Relaxed point defects in Ba3Ru2O9 (R-3m)

Each is one defect in a periodic cell, named by the atoms that it adds and removes. Nearby atoms may have rearranged, and its site needn't be the most stable one. Unless it was free, the lattice is the bulk crystal's, which may come from another functional.

One O vacancy (Ba12O35Ru8, net moment 0.5 μB), relaxed in r2SCAN+U:
55
Lattice="-5.6837 3.3259 -6.8561 0 -6.6519 13.7121 0 9.9153 -0.03" pbc="T T T"
Ru -5.565 6.682 -5.546
O -5.628 5.04 -4.724
O -4.168 2.483 -4.614
O -4.233 7.39 -4.645
Ba -5.675 9.991 -4.493
Ba -2.823 8.167 -2.462
O -4.259 10.678 -2.298
O -4.333 5.811 -2.19
O -2.527 3.172 -1.786
Ru -3.013 1.525 -1.306
O -4.537 2.506 -0.209
O -1.503 7.532 -0.052
Ba -2.93 5.075 -0.011
O -4.234 7.529 -0.037
O -2.747 0.493 0.18
O -0.047 5.099 0.155
Ru -5.68 3.328 1.218
Ru -2.838 8.211 1.264
O -1.538 3.76 1.822
O -5.674 1.718 2.108
O -4.293 4.047 2.138
O -4.202 -0.887 2.191
O -1.485 -0.884 2.209
O -2.838 6.64 2.208
Ba -2.911 1.617 2.595
Ba -5.647 0.004 4.275
Ba -0.04 0.129 4.368
Ba -2.865 4.863 4.431
O -5.66 4.806 4.643
O -0.042 4.876 4.601
O -1.384 7.471 4.64
O -2.803 -0.134 4.681
O -4.336 2.429 4.722
O -1.395 2.513 4.657
O -4.207 7.515 4.738
Ru -2.73 -1.755 5.559
Ru -0.023 3.326 5.6
O -4.922 -0.749 6.676
Ba -2.826 1.685 6.819
O -1.438 4.126 6.832
O -2.861 6.546 6.775
O -0.061 1.645 6.875
O -4.306 4.115 6.863
Ba -5.653 6.515 6.857
Ba -0.043 6.531 6.895
O -1.863 -0.907 6.987
Ru -2.846 4.914 8.076
O -2.839 3.332 9.008
O -1.483 -4.186 9.061
O -1.332 0.738 9.083
Ba -0.045 3.269 9.283
Ba -2.782 -1.779 9.379
O -1.342 -0.88 11.541
O -1.537 4.039 11.586
Ru -0.01 -0.061 12.498
